Relaxed structures from a DFT study of an adlayer of CH3 on N/Ti-terminated TiN(100)

They can include metastable forms and reference structures, such as a clean host or a free molecule. Learned potentials proposed many of the starting structures, and made any amorphous part.

A slab (C10H30N48Ti48), relaxed in rev-vdW-DF2 with the first 48 atoms held:
136
Lattice="10.7848 0 0 -4.148 9.9552 0 0 0 22.5" pbc="T T F"
N 0.01 0 6
Ti 2.084 0.415 6
N 4.158 0.83 6
Ti 6.232 1.244 6
N 8.306 1.659 6
Ti -0.405 2.074 6
N 1.669 2.489 6
Ti 3.743 2.904 6
N 5.817 3.318 6
Ti 7.891 3.733 6
N -0.82 4.148 6
Ti 1.254 4.563 6
N 3.328 4.978 6
Ti 5.402 5.392 6
N 7.476 5.807 6
Ti -1.234 6.222 6
N 0.84 6.637 6
Ti 2.914 7.052 6
N 4.988 7.466 6
Ti 7.062 7.881 6
N -1.649 8.296 6
Ti 0.425 8.711 6
N 2.499 9.126 6
Ti 4.573 9.54 6
Ti 0.01 0 8.115
N 2.084 0.415 8.115
Ti 4.158 0.83 8.115
N 6.232 1.244 8.115
Ti 8.306 1.659 8.115
N -0.405 2.074 8.115
Ti 1.669 2.489 8.115
N 3.743 2.904 8.115
Ti 5.817 3.318 8.115
N 7.891 3.733 8.115
Ti -0.82 4.148 8.115
N 1.254 4.563 8.115
Ti 3.328 4.978 8.115
N 5.402 5.392 8.115
Ti 7.476 5.807 8.115
N -1.234 6.222 8.115
Ti 0.84 6.637 8.115
N 2.914 7.052 8.115
Ti 4.988 7.466 8.115
N 7.062 7.881 8.115
Ti -1.649 8.296 8.115
N 0.425 8.711 8.115
Ti 2.499 9.126 8.115
N 4.573 9.54 8.115
Ti 2.063 0.416 10.235
Ti 6.235 1.29 10.219
N 8.307 1.662 10.245
Ti -0.405 2.075 10.238
N 1.67 2.488 10.247
Ti 3.742 2.863 10.22
Ti 7.908 3.734 10.238
Ti 1.204 4.549 10.219
Ti 5.454 5.4 10.217
Ti -1.244 6.214 10.232
N 0.837 6.634 10.238
Ti 2.913 7.052 10.202
N 4.988 7.47 10.243
Ti 7.074 7.885 10.235
Ti 0.37 8.703 10.215
Ti 4.623 9.556 10.217
N 0.015 0 10.257
N 4.161 0.822 10.263
N 5.814 3.33 10.259
N -0.827 4.144 10.261
N 3.329 4.972 10.259
N 7.484 5.809 10.254
N -1.655 8.296 10.26
N 2.497 9.133 10.259
Ti 3.323 4.991 12.22
Ti 2.499 9.118 12.222
N 2.087 0.426 12.342
N 6.246 1.268 12.267
N -0.401 2.056 12.341
N 3.742 2.889 12.284
N 1.256 4.556 12.323
N 5.4 5.426 12.299
N 2.905 7.051 12.256
N 7.06 7.877 12.33
N 0.433 8.688 12.288
N 4.559 9.54 12.306
N 7.872 3.732 12.35
N -1.218 6.222 12.357
Ti 10.778 0.002 12.535
Ti 4.194 0.807 12.528
Ti 8.27 1.659 12.534
Ti 1.705 2.483 12.533
Ti 5.782 3.35 12.544
Ti -0.806 4.142 12.543
Ti 7.469 5.818 12.525
Ti 0.859 6.637 12.515
Ti 4.96 7.464 12.529
Ti -1.635 8.295 12.538
C 4.897 0.561 14.551
C 8.028 1.487 14.627
C 2.023 2.605 14.632
C 5.212 3.712 14.596
C -0.85 3.951 14.645
C 7.486 5.877 14.64
C 1.224 6.614 14.613
C 4.426 7.418 14.594
C -1.446 8.512 14.636
C 6.52 9.754 14.639
H 1.318 9.579 14.693
H 4.979 4.767 14.792
H 3.725 8.234 14.841
H 7.623 0.516 14.948
H 5.546 1.379 14.854
H -0.435 2.986 14.937
H 4.356 3.105 14.893
H 2.24 3.641 14.939
H 1.865 5.773 14.923
H 3.939 6.48 14.898
H -1.765 9.513 14.941
H 2.847 1.966 14.967
H 7.375 2.276 15.017
H 8.907 3.995 15.011
H -2.259 5.995 14.955
H 6.894 6.71 15.033
H 1.69 7.539 14.982
H -0.433 8.336 14.996
H 7.003 8.83 14.965
H 5.489 9.745 14.991
H 0.414 0.641 15.101
H 9.013 1.622 15.081
H -0.255 4.736 15.125
H 7.105 4.951 15.074
H 0.254 6.502 15.114
H -2.116 7.785 15.102
H 4.048 0.505 15.244
H 1.127 2.292 15.178
H 5.316 7.56 15.218
H 6.044 3.446 15.265

A slab (C10H30N48Ti48), relaxed in rev-vdW-DF2 with the first 48 atoms held:
136
Lattice="10.7848 0 0 -4.148 9.9552 0 0 0 22.5" pbc="T T F"
N 0.01 0 6
Ti 2.084 0.415 6
N 4.158 0.83 6
Ti 6.232 1.244 6
N 8.306 1.659 6
Ti -0.405 2.074 6
N 1.669 2.489 6
Ti 3.743 2.904 6
N 5.817 3.318 6
Ti 7.891 3.733 6
N -0.82 4.148 6
Ti 1.254 4.563 6
N 3.328 4.978 6
Ti 5.402 5.392 6
N 7.476 5.807 6
Ti -1.234 6.222 6
N 0.84 6.637 6
Ti 2.914 7.052 6
N 4.988 7.466 6
Ti 7.062 7.881 6
N -1.649 8.296 6
Ti 0.425 8.711 6
N 2.499 9.126 6
Ti 4.573 9.54 6
Ti 0.01 0 8.115
N 2.084 0.415 8.115
Ti 4.158 0.83 8.115
N 6.232 1.244 8.115
Ti 8.306 1.659 8.115
N -0.405 2.074 8.115
Ti 1.669 2.489 8.115
N 3.743 2.904 8.115
Ti 5.817 3.318 8.115
N 7.891 3.733 8.115
Ti -0.82 4.148 8.115
N 1.254 4.563 8.115
Ti 3.328 4.978 8.115
N 5.402 5.392 8.115
Ti 7.476 5.807 8.115
N -1.234 6.222 8.115
Ti 0.84 6.637 8.115
N 2.914 7.052 8.115
Ti 4.988 7.466 8.115
N 7.062 7.881 8.115
Ti -1.649 8.296 8.115
N 0.425 8.711 8.115
Ti 2.499 9.126 8.115
N 4.573 9.54 8.115
Ti 2.083 0.414 10.239
Ti 6.23 1.227 10.231
Ti -0.397 2.05 10.238
N 1.664 2.489 10.247
Ti 3.747 2.854 10.216
N 5.812 3.314 10.241
Ti 7.894 3.678 10.219
Ti 1.223 4.548 10.215
Ti 5.414 5.397 10.209
Ti -1.197 6.25 10.22
Ti 2.905 7.107 10.215
N 4.994 7.466 10.242
Ti 7.059 7.921 10.227
N -1.647 8.3 10.247
Ti 0.418 8.733 10.234
Ti 4.577 9.544 10.232
N 0.013 0.002 10.261
N 4.157 0.828 10.258
N 8.307 1.646 10.252
N -0.833 4.146 10.284
N 3.326 4.979 10.255
N 7.489 5.805 10.273
N 0.852 6.642 10.251
N 2.497 9.132 10.259
Ti 3.339 4.979 12.216
N -1.185 6.255 12.247
N 2.096 0.424 12.331
N -0.411 2.082 12.335
N 3.722 2.927 12.303
N 7.841 3.682 12.263
N 1.242 4.56 12.263
N 5.41 5.395 12.264
Ti 7.497 5.788 12.267
N 2.938 7.056 12.298
N 7.075 7.869 12.329
N 0.414 8.714 12.343
N 6.226 1.247 12.351
N 4.581 9.518 12.358
Ti 4.136 0.855 12.537
Ti 8.299 1.651 12.513
Ti 1.634 2.533 12.537
Ti 5.812 3.336 12.52
Ti -0.878 4.18 12.484
Ti 0.876 6.619 12.522
Ti 5.001 7.439 12.521
Ti -1.621 8.269 12.542
Ti 2.502 9.121 12.533
Ti -4.123 9.937 12.54
C -1.836 4.763 14.392
H 8.186 5.575 14.421
C 4.075 1.139 14.64
C 8.401 1.635 14.642
C 1.48 2.898 14.624
C 5.64 3.799 14.597
C 1.308 6.148 14.574
C 5.104 7.095 14.621
C -1.57 7.903 14.638
C 2.324 8.999 14.641
C -3.896 9.949 14.641
H 2.384 5.96 14.735
H 3.808 2.157 14.919
H 0.483 3.239 14.948
H 8.471 3.899 14.851
H 4.616 4.125 14.851
H 6.321 4.592 14.925
H 0.78 5.26 14.923
H 6.116 6.802 14.944
H -0.908 7.083 14.915
H 1.279 8.847 14.928
H -2.844 9.917 14.932
H 8.554 0.603 14.971
H -0.184 0.91 15.042
H 9.244 2.226 15.019
H 2.216 3.641 14.965
H -1.044 5.15 15.045
H 4.412 6.313 14.968
H -2.579 7.681 15.014
H 3.335 0.466 15.089
H 5.058 0.908 15.064
H 1.685 1.948 15.128
H 7.475 2.019 15.088
H 4.841 8.03 15.133
H 2.927 8.189 15.059
H 6.382 9.088 15.089
H 2.66 9.949 15.066
H 5.844 2.895 15.184
H 1.043 6.995 15.215
H -1.208 8.799 15.155

A slab (C10H30N48Ti48), relaxed in rev-vdW-DF2 with the first 48 atoms held:
136
Lattice="10.7848 0 0 -4.148 9.9552 0 0 0 22.5" pbc="T T F"
N 0.01 0 6
Ti 2.084 0.415 6
N 4.158 0.83 6
Ti 6.232 1.244 6
N 8.306 1.659 6
Ti -0.405 2.074 6
N 1.669 2.489 6
Ti 3.743 2.904 6
N 5.817 3.318 6
Ti 7.891 3.733 6
N -0.82 4.148 6
Ti 1.254 4.563 6
N 3.328 4.978 6
Ti 5.402 5.392 6
N 7.476 5.807 6
Ti -1.234 6.222 6
N 0.84 6.637 6
Ti 2.914 7.052 6
N 4.988 7.466 6
Ti 7.062 7.881 6
N -1.649 8.296 6
Ti 0.425 8.711 6
N 2.499 9.126 6
Ti 4.573 9.54 6
Ti 0.01 0 8.115
N 2.084 0.415 8.115
Ti 4.158 0.83 8.115
N 6.232 1.244 8.115
Ti 8.306 1.659 8.115
N -0.405 2.074 8.115
Ti 1.669 2.489 8.115
N 3.743 2.904 8.115
Ti 5.817 3.318 8.115
N 7.891 3.733 8.115
Ti -0.82 4.148 8.115
N 1.254 4.563 8.115
Ti 3.328 4.978 8.115
N 5.402 5.392 8.115
Ti 7.476 5.807 8.115
N -1.234 6.222 8.115
Ti 0.84 6.637 8.115
N 2.914 7.052 8.115
Ti 4.988 7.466 8.115
N 7.062 7.881 8.115
Ti -1.649 8.296 8.115
N 0.425 8.711 8.115
Ti 2.499 9.126 8.115
N 4.573 9.54 8.115
N 0.016 0.004 10.24
Ti 2.108 0.456 10.175
Ti 6.209 1.297 10.213
N 8.303 1.668 10.244
Ti -0.412 2.129 10.23
Ti 7.886 3.747 10.23
Ti 1.266 4.546 10.231
Ti 5.406 5.375 10.227
Ti -1.215 6.172 10.211
N 0.848 6.631 10.242
Ti 2.932 6.999 10.21
N 4.979 7.463 10.242
Ti 7.029 7.82 10.207
N -1.654 8.293 10.232
Ti 0.429 8.709 10.211
N 2.499 9.124 10.245
Ti 4.566 9.551 10.193
N 4.152 0.831 10.273
N 1.672 2.481 10.277
Ti 3.735 2.913 10.256
N 5.815 3.326 10.258
N -0.82 4.147 10.258
N 3.333 4.971 10.264
N 7.48 5.801 10.258
N 7.038 7.895 12.25
Ti -1.6 8.227 12.19
Ti 2.515 9.117 12.215
Ti 6.562 9.949 12.198
N 6.253 1.245 12.328
N -0.403 2.073 12.322
N 7.877 3.739 12.34
N -1.224 6.232 12.323
N 2.915 7.065 12.315
N 0.432 8.705 12.263
N 4.572 9.55 12.255
N 3.746 2.902 12.361
N 1.259 4.577 12.393
N 5.428 5.415 12.366
Ti 4.273 0.825 12.524
Ti 8.298 1.651 12.52
Ti 1.656 2.571 12.536
Ti 5.846 3.336 12.53
Ti -0.846 4.163 12.522
Ti 3.345 5.006 12.549
Ti 7.462 5.855 12.55
Ti 0.86 6.645 12.512
Ti 4.977 7.485 12.516
N 2.061 0.345 12.658
C -2.424 9.726 13.985
H -2.091 8.665 14.162
H -3.522 9.677 14.221
C 4.564 0.38 14.614
C 8.464 1.235 14.607
C 5.866 3.183 14.649
C -1.081 4.122 14.638
C 7.614 6.405 14.635
C 0.768 6.993 14.618
C 4.836 7.961 14.599
C 1.585 2.545 14.678
C 3.483 5.221 14.656
H 2.168 0.333 14.809
H 5.632 0.256 14.855
H 9.48 0.915 14.889
H 8.656 4.203 14.938
H -0.233 7.316 14.946
H 7.178 7.379 14.873
H 3.804 8.233 14.877
H 5.479 8.791 14.922
H 7.768 0.459 14.956
H 6.322 2.253 14.992
H -0.692 3.175 15.015
H 4.838 3.22 15.021
H 1.345 3.55 15.037
H 4.534 5.248 14.955
H 2.996 6.128 15.017
H -2.12 6.393 14.95
H 1.489 7.756 14.952
H -0.086 9.426 14.96
H 0.814 1.871 15.079
H 8.253 2.163 15.149
H 2.564 2.259 15.092
H 6.424 4.022 15.082
H 3.016 4.351 15.13
H -0.518 4.943 15.099
H 1.006 6.055 15.137
H 4.215 1.235 15.214
H 7.081 5.663 15.249
H 5.109 7.071 15.177

A slab (C11H33N48Ti48), relaxed in rev-vdW-DF2 with the first 48 atoms held:
140
Lattice="10.7848 0 0 -4.148 9.9552 0 0 0 22.5" pbc="T T F"
N 0.01 0 6
Ti 2.084 0.415 6
N 4.158 0.83 6
Ti 6.232 1.244 6
N 8.306 1.659 6
Ti -0.405 2.074 6
N 1.669 2.489 6
Ti 3.743 2.904 6
N 5.817 3.318 6
Ti 7.891 3.733 6
N -0.82 4.148 6
Ti 1.254 4.563 6
N 3.328 4.978 6
Ti 5.402 5.392 6
N 7.476 5.807 6
Ti -1.234 6.222 6
N 0.84 6.637 6
Ti 2.914 7.052 6
N 4.988 7.466 6
Ti 7.062 7.881 6
N -1.649 8.296 6
Ti 0.425 8.711 6
N 2.499 9.126 6
Ti 4.573 9.54 6
Ti 0.01 0 8.115
N 2.084 0.415 8.115
Ti 4.158 0.83 8.115
N 6.232 1.244 8.115
Ti 8.306 1.659 8.115
N -0.405 2.074 8.115
Ti 1.669 2.489 8.115
N 3.743 2.904 8.115
Ti 5.817 3.318 8.115
N 7.891 3.733 8.115
Ti -0.82 4.148 8.115
N 1.254 4.563 8.115
Ti 3.328 4.978 8.115
N 5.402 5.392 8.115
Ti 7.476 5.807 8.115
N -1.234 6.222 8.115
Ti 0.84 6.637 8.115
N 2.914 7.052 8.115
Ti 4.988 7.466 8.115
N 7.062 7.881 8.115
Ti -1.649 8.296 8.115
N 0.425 8.711 8.115
Ti 2.499 9.126 8.115
N 4.573 9.54 8.115
N 0.009 0 10.246
Ti 2.087 0.396 10.232
N 4.15 0.835 10.246
Ti 6.222 1.24 10.232
N 8.298 1.645 10.243
Ti -0.429 2.063 10.229
Ti 3.762 2.908 10.232
Ti 7.91 3.694 10.23
N -0.813 4.144 10.238
Ti 1.255 4.589 10.229
N 3.328 4.979 10.247
Ti 5.373 5.383 10.226
Ti -1.191 6.22 10.23
N 0.85 6.649 10.244
Ti 2.917 7.06 10.229
N 4.993 7.463 10.235
Ti 7.059 7.912 10.226
Ti 0.425 8.721 10.232
Ti 4.566 9.534 10.229
N 1.659 2.495 10.289
N 5.824 3.321 10.253
N 7.488 5.8 10.283
N -1.648 8.289 10.252
N 2.495 9.128 10.253
N 2.078 0.415 12.309
N 6.211 1.26 12.332
N -0.444 2.033 12.263
Ti 1.6 2.534 12.345
N 3.74 2.908 12.307
N 7.916 3.706 12.287
N 1.276 4.613 12.264
N 5.409 5.4 12.298
Ti 7.531 5.771 12.263
N -1.199 6.21 12.289
N 2.936 7.062 12.324
N 7.059 7.871 12.299
N 0.404 8.723 12.333
N 4.572 9.517 12.325
Ti 4.115 0.86 12.533
Ti 8.312 1.646 12.457
Ti 5.838 3.332 12.539
Ti 0.855 6.636 12.457
Ti 5.003 7.455 12.511
Ti -1.652 8.274 12.538
Ti 3.342 4.966 12.555
Ti 2.481 9.137 12.568
Ti -4.123 9.946 12.554
Ti -0.763 4.11 12.798
H 1.541 2.595 14.445
C 0.6 3.192 14.42
C 0.32 0.151 14.639
C 3.898 1.002 14.64
C 8.34 1.526 14.59
C 6.085 3.762 14.605
C 3.31 4.608 14.638
C -1.701 4.75 14.63
H 8.159 5.357 14.551
C 1.009 6.645 14.591
C 5.069 7.413 14.635
C -1.939 7.898 14.607
C 2.282 9.273 14.649
H 5.962 4.825 14.838
H -2.956 7.565 14.844
H 1.316 0.513 14.907
H 8.539 0.491 14.874
H 3.402 3.55 14.896
H 7.076 3.474 14.932
H 2.042 6.855 14.873
H -1.263 7.125 14.949
H 6.444 0.352 14.981
H 3.022 1.562 14.995
H 7.354 1.789 14.969
H -0.111 2.576 14.962
H 0.849 4.078 14.995
H 5.93 6.846 15.027
H 4.155 6.959 15.031
H 0.389 7.453 14.979
H 5.129 8.433 15.028
H 1.34 8.848 14.983
H 10.362 0.78 15.12
H 4.792 1.475 15.063
H 9.065 2.171 15.085
H 2.416 5.006 15.109
H 4.165 5.128 15.072
H 0.693 5.727 15.082
H 3.104 8.734 15.136
H 6.85 9.103 15.054
H -0.309 9.946 15.059
H 5.344 3.206 15.19
H 8.819 3.889 15.247
H -1.001 5.358 15.207
H -1.747 8.813 15.177

A slab (C11H33N48Ti48), relaxed in rev-vdW-DF2 with the first 48 atoms held:
140
Lattice="10.7848 0 0 -4.148 9.9552 0 0 0 22.5" pbc="T T F"
N 0.01 0 6
Ti 2.084 0.415 6
N 4.158 0.83 6
Ti 6.232 1.244 6
N 8.306 1.659 6
Ti -0.405 2.074 6
N 1.669 2.489 6
Ti 3.743 2.904 6
N 5.817 3.318 6
Ti 7.891 3.733 6
N -0.82 4.148 6
Ti 1.254 4.563 6
N 3.328 4.978 6
Ti 5.402 5.392 6
N 7.476 5.807 6
Ti -1.234 6.222 6
N 0.84 6.637 6
Ti 2.914 7.052 6
N 4.988 7.466 6
Ti 7.062 7.881 6
N -1.649 8.296 6
Ti 0.425 8.711 6
N 2.499 9.126 6
Ti 4.573 9.54 6
Ti 0.01 0 8.115
N 2.084 0.415 8.115
Ti 4.158 0.83 8.115
N 6.232 1.244 8.115
Ti 8.306 1.659 8.115
N -0.405 2.074 8.115
Ti 1.669 2.489 8.115
N 3.743 2.904 8.115
Ti 5.817 3.318 8.115
N 7.891 3.733 8.115
Ti -0.82 4.148 8.115
N 1.254 4.563 8.115
Ti 3.328 4.978 8.115
N 5.402 5.392 8.115
Ti 7.476 5.807 8.115
N -1.234 6.222 8.115
Ti 0.84 6.637 8.115
N 2.914 7.052 8.115
Ti 4.988 7.466 8.115
N 7.062 7.881 8.115
Ti -1.649 8.296 8.115
N 0.425 8.711 8.115
Ti 2.499 9.126 8.115
N 4.573 9.54 8.115
N 0.009 0 10.247
Ti 2.087 0.396 10.232
N 4.15 0.835 10.246
Ti 6.222 1.24 10.232
N 8.299 1.645 10.244
Ti -0.429 2.063 10.229
Ti 3.762 2.908 10.232
Ti 7.91 3.694 10.23
N -0.813 4.143 10.238
Ti 1.255 4.589 10.229
N 3.328 4.979 10.247
Ti 5.373 5.383 10.226
Ti -1.191 6.22 10.23
N 0.85 6.649 10.243
Ti 2.917 7.06 10.229
N 4.993 7.463 10.235
Ti 7.059 7.912 10.226
Ti 0.425 8.722 10.232
Ti 4.566 9.534 10.229
N 1.659 2.496 10.289
N 5.824 3.32 10.252
N 7.487 5.8 10.283
N -1.649 8.289 10.253
N 2.495 9.128 10.253
N 2.079 0.416 12.307
N 6.212 1.259 12.333
N -0.443 2.034 12.264
Ti 1.601 2.535 12.345
N 3.74 2.909 12.309
N 7.916 3.705 12.289
N 1.277 4.614 12.264
N 5.41 5.399 12.299
Ti 7.53 5.771 12.262
N -1.2 6.209 12.287
N 2.935 7.061 12.325
N 7.057 7.872 12.298
N 0.403 8.724 12.332
N 4.572 9.516 12.324
Ti 4.114 0.858 12.534
Ti 8.312 1.645 12.458
Ti 5.837 3.33 12.538
Ti 0.854 6.637 12.457
Ti 5.003 7.457 12.51
Ti -1.653 8.272 12.539
Ti 3.343 4.967 12.553
Ti 2.481 9.137 12.568
Ti -4.122 9.947 12.555
Ti -0.762 4.11 12.798
H 1.525 2.565 14.444
C 0.61 3.203 14.42
C 0.343 0.158 14.638
C 3.898 1.004 14.641
C 8.362 1.5 14.591
C 6.075 3.741 14.606
C 3.31 4.632 14.639
C -1.711 4.729 14.632
H 8.157 5.348 14.553
C 0.979 6.656 14.591
C 5.068 7.412 14.635
C -1.955 7.878 14.604
C 2.278 9.27 14.648
H 5.988 4.807 14.843
H -2.983 7.58 14.838
H 1.354 0.482 14.897
H 8.564 0.466 14.873
H 7.05 3.417 14.947
H 3.361 3.573 14.906
H 2.01 6.87 14.873
H -1.306 7.075 14.931
H 6.455 0.347 14.983
H 3.042 1.594 14.995
H 7.379 1.763 14.979
H -0.111 2.629 14.993
H 0.903 4.095 14.965
H 5.923 6.837 15.027
H 4.149 6.964 15.028
H 0.356 7.464 14.971
H 5.134 8.431 15.031
H 1.33 8.858 14.98
H 10.414 0.826 15.11
H 4.807 1.449 15.059
H 9.09 2.144 15.082
H 2.441 5.073 15.12
H 4.192 5.118 15.055
H 0.663 5.738 15.085
H 3.092 8.719 15.136
H 6.832 9.122 15.07
H -0.34 9.951 15.062
H 5.306 3.209 15.178
H 8.784 3.851 15.212
H -1.017 5.308 15.246
H -1.728 8.776 15.19

A slab (C11H33N48Ti48), relaxed in rev-vdW-DF2 with the first 48 atoms held:
140
Lattice="10.7848 0 0 -4.148 9.9552 0 0 0 22.5" pbc="T T F"
N 0.01 0 6
Ti 2.084 0.415 6
N 4.158 0.83 6
Ti 6.232 1.244 6
N 8.306 1.659 6
Ti -0.405 2.074 6
N 1.669 2.489 6
Ti 3.743 2.904 6
N 5.817 3.318 6
Ti 7.891 3.733 6
N -0.82 4.148 6
Ti 1.254 4.563 6
N 3.328 4.978 6
Ti 5.402 5.392 6
N 7.476 5.807 6
Ti -1.234 6.222 6
N 0.84 6.637 6
Ti 2.914 7.052 6
N 4.988 7.466 6
Ti 7.062 7.881 6
N -1.649 8.296 6
Ti 0.425 8.711 6
N 2.499 9.126 6
Ti 4.573 9.54 6
Ti 0.01 0 8.115
N 2.084 0.415 8.115
Ti 4.158 0.83 8.115
N 6.232 1.244 8.115
Ti 8.306 1.659 8.115
N -0.405 2.074 8.115
Ti 1.669 2.489 8.115
N 3.743 2.904 8.115
Ti 5.817 3.318 8.115
N 7.891 3.733 8.115
Ti -0.82 4.148 8.115
N 1.254 4.563 8.115
Ti 3.328 4.978 8.115
N 5.402 5.392 8.115
Ti 7.476 5.807 8.115
N -1.234 6.222 8.115
Ti 0.84 6.637 8.115
N 2.914 7.052 8.115
Ti 4.988 7.466 8.115
N 7.062 7.881 8.115
Ti -1.649 8.296 8.115
N 0.425 8.711 8.115
Ti 2.499 9.126 8.115
N 4.573 9.54 8.115
Ti 2.085 0.421 10.234
N 4.155 0.827 10.248
Ti 6.207 1.242 10.233
Ti -0.382 2.077 10.225
N 5.819 3.311 10.225
Ti 7.874 3.712 10.207
N -0.822 4.152 10.239
Ti 1.271 4.555 10.234
Ti 5.365 5.364 10.23
Ti -1.188 6.233 10.219
Ti 2.904 7.042 10.234
Ti 7.055 7.932 10.215
N -1.65 8.299 10.242
Ti 0.428 8.708 10.23
Ti 4.572 9.525 10.226
N 0.006 0.014 10.261
N 8.302 1.659 10.276
N 1.678 2.49 10.255
Ti 3.766 2.9 10.258
N 3.327 4.968 10.256
N 7.476 5.813 10.263
N 0.846 6.636 10.255
N 4.991 7.458 10.255
N 2.504 9.116 10.255
Ti 7.459 5.811 12.225
N 2.075 0.413 12.334
N 6.21 1.188 12.258
N -0.41 2.108 12.308
N 3.782 2.898 12.342
N 7.886 3.774 12.266
N 1.241 4.556 12.332
N 5.417 5.368 12.311
N -1.241 6.231 12.3
N 2.926 7.026 12.311
N 7.066 7.905 12.261
N 0.427 8.717 12.322
N 4.583 9.529 12.294
Ti 8.277 1.679 12.373
Ti 4.192 0.826 12.481
Ti 1.677 2.485 12.547
Ti -0.812 4.157 12.503
Ti 3.376 4.95 12.492
Ti 0.823 6.632 12.539
Ti 5.024 7.449 12.543
Ti -1.68 8.302 12.518
Ti 2.533 9.071 12.533
Ti 10.75 0.038 12.564
Ti 6.01 3.252 12.898
H 7.972 0.948 14.266
C 7.443 1.92 14.391
C 10.31 0.474 14.648
C 4.305 0.911 14.609
C 1.713 2.389 14.644
C -1.004 4.261 14.616
C 3.181 4.973 14.612
C 0.649 6.91 14.631
C 5.689 7.262 14.556
C -2 8.193 14.607
C 2.967 8.783 14.628
H 6.593 6.654 14.692
H -0.568 1.549 14.809
H 6.496 1.605 14.827
H 3.308 0.588 14.925
C 6.148 4.117 14.856
H 2.145 4.746 14.86
H -1.785 4.962 14.949
H 5.53 5.005 14.897
H -2.127 7.149 14.931
H 2.863 7.726 14.878
H 0.695 7.965 14.905
H 5.943 8.255 14.926
H -2.885 8.737 14.929
H 3.97 9.077 14.937
H 9.397 0.01 15.024
H 5.024 0.186 14.993
H 1.634 1.354 14.976
H 2.685 2.762 14.958
H -0.051 4.614 15.023
H 3.437 5.949 15.035
H -0.305 6.515 14.973
H 4.488 1.887 15.078
H 8.006 2.526 15.099
H 0.933 2.975 15.137
H -1.204 3.28 15.059
H 3.81 4.215 15.086
H 7.181 4.392 15.106
H -1.125 8.602 15.124
H 1.447 6.381 15.156
H 4.905 6.853 15.202
H 0.332 0.132 15.309
H 2.271 9.338 15.267
H 5.81 3.41 15.628

A slab (C11H33N48Ti48), relaxed in rev-vdW-DF2 with the first 48 atoms held:
140
Lattice="10.7848 0 0 -4.148 9.9552 0 0 0 22.5" pbc="T T F"
N 0.01 0 6
Ti 2.084 0.415 6
N 4.158 0.83 6
Ti 6.232 1.244 6
N 8.306 1.659 6
Ti -0.405 2.074 6
N 1.669 2.489 6
Ti 3.743 2.904 6
N 5.817 3.318 6
Ti 7.891 3.733 6
N -0.82 4.148 6
Ti 1.254 4.563 6
N 3.328 4.978 6
Ti 5.402 5.392 6
N 7.476 5.807 6
Ti -1.234 6.222 6
N 0.84 6.637 6
Ti 2.914 7.052 6
N 4.988 7.466 6
Ti 7.062 7.881 6
N -1.649 8.296 6
Ti 0.425 8.711 6
N 2.499 9.126 6
Ti 4.573 9.54 6
Ti 0.01 0 8.115
N 2.084 0.415 8.115
Ti 4.158 0.83 8.115
N 6.232 1.244 8.115
Ti 8.306 1.659 8.115
N -0.405 2.074 8.115
Ti 1.669 2.489 8.115
N 3.743 2.904 8.115
Ti 5.817 3.318 8.115
N 7.891 3.733 8.115
Ti -0.82 4.148 8.115
N 1.254 4.563 8.115
Ti 3.328 4.978 8.115
N 5.402 5.392 8.115
Ti 7.476 5.807 8.115
N -1.234 6.222 8.115
Ti 0.84 6.637 8.115
N 2.914 7.052 8.115
Ti 4.988 7.466 8.115
N 7.062 7.881 8.115
Ti -1.649 8.296 8.115
N 0.425 8.711 8.115
Ti 2.499 9.126 8.115
N 4.573 9.54 8.115
N 0.009 0 10.247
Ti 2.087 0.396 10.232
N 4.15 0.835 10.246
Ti 6.222 1.24 10.232
N 8.299 1.645 10.243
Ti -0.429 2.063 10.229
Ti 3.762 2.908 10.232
Ti 7.91 3.694 10.229
N -0.813 4.144 10.238
Ti 1.255 4.589 10.229
N 3.328 4.979 10.247
Ti 5.373 5.383 10.226
Ti -1.191 6.22 10.229
N 0.85 6.649 10.244
Ti 2.917 7.06 10.229
N 4.993 7.463 10.235
Ti 7.059 7.912 10.225
Ti 0.425 8.721 10.232
Ti 4.566 9.534 10.229
N 1.659 2.496 10.289
N 5.824 3.321 10.253
N 7.488 5.8 10.283
N -1.648 8.289 10.252
N 2.495 9.128 10.253
N 2.078 0.416 12.309
N 6.211 1.26 12.332
N -0.444 2.033 12.263
Ti 1.6 2.535 12.345
N 3.741 2.908 12.307
N 7.917 3.706 12.287
N 1.276 4.613 12.264
N 5.409 5.4 12.298
Ti 7.531 5.771 12.262
N -1.199 6.211 12.289
N 2.936 7.062 12.324
N 7.059 7.871 12.3
N 0.404 8.723 12.333
N 4.572 9.517 12.325
Ti 4.114 0.86 12.534
Ti 8.312 1.646 12.457
Ti 5.838 3.332 12.538
Ti 0.855 6.636 12.458
Ti 5.002 7.455 12.511
Ti -1.652 8.273 12.539
Ti 3.342 4.966 12.555
Ti 2.482 9.137 12.567
Ti -4.123 9.946 12.553
Ti -0.763 4.11 12.798
H 1.535 2.581 14.445
C 0.601 3.189 14.419
C 0.318 0.149 14.639
C 3.898 1.004 14.641
C 8.339 1.525 14.591
C 6.086 3.764 14.603
C 3.309 4.606 14.637
C -1.701 4.75 14.63
H 8.162 5.362 14.551
C 1.009 6.644 14.591
C 5.067 7.411 14.635
C -1.939 7.899 14.608
C 2.28 9.272 14.648
H 5.967 4.828 14.836
H -2.957 7.57 14.845
H 1.317 0.505 14.906
H 8.539 0.491 14.875
H 3.394 3.548 14.896
H 7.076 3.472 14.931
H 2.041 6.856 14.872
H -1.265 7.123 14.95
H 6.443 0.35 14.982
H 3.024 1.566 14.995
H 7.352 1.787 14.969
H -0.115 2.582 14.964
H 0.86 4.076 14.989
H 5.93 6.848 15.028
H 4.154 6.953 15.032
H 0.387 7.45 14.98
H 5.122 8.432 15.027
H 1.337 8.848 14.98
H 10.365 0.785 15.118
H 4.793 1.476 15.062
H 9.062 2.17 15.087
H 2.421 5.012 15.111
H 4.17 5.12 15.068
H 0.695 5.724 15.081
H 3.101 8.731 15.135
H 6.84 9.103 15.057
H -0.309 9.948 15.059
H 5.343 3.21 15.188
H 8.815 3.889 15.246
H -0.998 5.354 15.208
H -1.743 8.813 15.179
